Relaxed structures from a DFT study of gaseous N2F2; name: difluorodiazene

They can include metastable forms and fragments. An ion may have rearranged or come apart. Learned potentials proposed many of the starting structures.

The neutral form of the molecule with SMILES FN=NF (2 F and 2 N atoms, singlet), relaxed in ωB97X-D3(BJ):
4
pbc="F F F"
F -1.205 -0.468 -0.318
N -0.522 0.693 -0.055
N 0.652 0.54 0.198
F 1.076 -0.765 0.175

The cation of the molecule with SMILES FN=NF (2 F and 2 N atoms, charge +1, doublet), relaxed in ωB97X-D3(BJ):
4
pbc="F F F"
F -1.657 -0.046 0.17
N -0.49 0.109 -0.327
N 0.49 -0.109 0.327
F 1.657 0.046 -0.17

The anion of the molecule with SMILES FN=NF (2 F and 2 N atoms, charge -1, doublet), relaxed in ωB97X-D3(BJ):
4
pbc="F F F"
F -2.145 0.778 -0.513
N -0.411 -0.35 0.111
N 0.412 0.355 -0.103
F 2.145 -0.783 0.505
